Relaxed surfaces of Y3SbTe2 (Immm)

Miller indices refer to the conventional cell with roughly a = 4.3 Å, b = 6.1 Å, c = 13.0 Å. A slab's termination, or an adsorbate's site, needn't be the most stable one. Unless it was free, the lattice is the bulk crystal's, which may come from another functional.

A (010) slab (5 Sb, 10 Te and 15 Y atoms), relaxed in r2SCAN+rVV10:
30
Lattice="4.3526 0 0 0 13.0814 0 0 0 27.5984" pbc="T T F"
Te 2.176 2.184 7.371
Te 2.176 10.897 7.371
Sb 2.176 6.541 7.461
Y 0 4.446 7.829
Y 0 8.635 7.829
Y 0 0 7.878
Y 2.176 2.086 10.545
Y 2.176 10.995 10.545
Y 2.176 6.541 10.631
Sb 0 0 10.808
Te 0 4.325 10.783
Te 0 8.756 10.783
Y 0 0 13.799
Te 2.176 2.207 13.799
Y 0 4.448 13.799
Sb 2.176 6.541 13.799
Y 0 8.633 13.799
Te 2.176 10.874 13.799
Sb 0 0 16.791
Te 0 4.325 16.815
Te 0 8.756 16.815
Y 2.176 6.541 16.967
Y 2.176 2.086 17.053
Y 2.176 10.995 17.053
Y 0 0 19.721
Y 0 4.446 19.769
Y 0 8.635 19.769
Sb 2.176 6.541 20.137
Te 2.176 2.184 20.227
Te 2.176 10.897 20.227

A (103) slab (5 Sb, 10 Te and 15 Y atoms), relaxed in r2SCAN+rVV10:
30
Lattice="6.1492 0 0 -3.0746 9.2416 0 0 0 27.7582" pbc="T T F"
Sb 0 3.11 7.422
Te 3.075 6.198 7.533
Te 0 9.21 7.451
Y 0 0.108 7.903
Y 3.075 3.069 7.908
Y 0 6.096 7.917
Y 3.075 0.036 10.625
Y 0 3.036 10.569
Y 3.075 6.227 10.728
Sb 0 0.013 10.831
Te 3.075 3.119 10.891
Te 0 6.158 10.868
Y 3.075 9.205 13.801
Te 3.075 0.037 13.9
Te 0 3.088 13.858
Y 0 6.183 13.879
Sb 3.075 6.183 13.879
Y 3.075 3.162 13.957
Te 0 0.006 16.867
Sb 3.075 3.112 16.928
Te 0 6.208 16.89
Y 3.075 6.14 17.03
Y 0 3.09 17.133
Y 3.075 0.089 17.189
Y 0 6.271 19.841
Y 0 0.056 19.85
Y 3.075 3.017 19.855
Te 3.075 6.169 20.225
Sb 3.075 0.015 20.336
Te 0 3.156 20.307

A (105) slab (5 Sb, 10 Te and 15 Y atoms), relaxed in r2SCAN+rVV10:
30
Lattice="6.1492 0 0 -3.0746 12.696 0 0 0 25.818" pbc="T T F"
Te 0 7.634 7.446
Y 3.075 7.881 7.927
Sb 3.075 10.762 8.196
Y 0 10.493 8.701
Te 3.075 0.851 9.075
Y 0 0.733 9.527
Te 0 3.782 9.76
Y 3.075 3.729 10.114
Y 0 6.824 10.455
Sb 3.075 6.722 10.639
Y 3.075 9.745 11.19
Te 0 9.728 11.593
Y 3.075 0.061 12.192
Te 3.075 12.655 12.377
Y 0 3.009 12.909
Sb 3.075 3.009 12.909
Te 0 6.058 13.441
Y 3.075 5.956 13.626
Te 3.075 8.986 14.225
Y 0 8.968 14.628
Sb 0 11.992 15.179
Y 3.075 11.89 15.362
Y 3.075 2.288 15.704
Te 0 2.236 16.058
Y 0 5.285 16.291
Te 3.075 5.167 16.743
Y 3.075 8.22 17.117
Sb 0 7.952 17.622
Y 0 10.833 17.891
Te 3.075 11.08 18.372
